Relaxed surfaces of GeSe3 (P21/m)

Miller indices refer to the conventional cell with roughly a = 5.7 Å, b = 3.9 Å, c = 9.5 Å, beta = 105.9°. A slab's termination, or an adsorbate's site, needn't be the most stable one. Unless it was free, the lattice is the bulk crystal's, which may come from another functional.

A (001) slab (6 Ge and 18 Se atoms), relaxed in r2SCAN+rVV10 with the first 10 atoms held:
24
Lattice="3.9649 0 0 0 5.7543 0 0 0 38.8832" pbc="T T F"
Ge 2.974 5.008 14.079
Se 0.991 1.982 15.877
Se 0.991 4.058 16.565
Se 2.974 1.297 17.982
Se 2.974 3.373 18.67
Ge 0.991 0.347 20.468
Se 0.991 2.656 21.439
Se 2.974 5.476 22.035
Ge 2.974 2.031 23.006
Se 0.991 4.759 24.804
Se 0.991 5.076 6.903
Se 0.991 1.333 7.709
Se 2.974 4.292 9.001
Se 2.974 0.59 9.731
Ge 0.991 3.305 11.547
Se 0.991 5.622 12.508
Se 2.974 2.693 13.121
Se 0.991 1.113 25.401
Se 2.974 4.186 26.979
Se 2.974 0.555 27.53
Ge 0.991 3.648 29.55
Se 0.991 0.393 30.209
Se 2.974 3.28 31.196
Ge 2.974 5.732 31.83
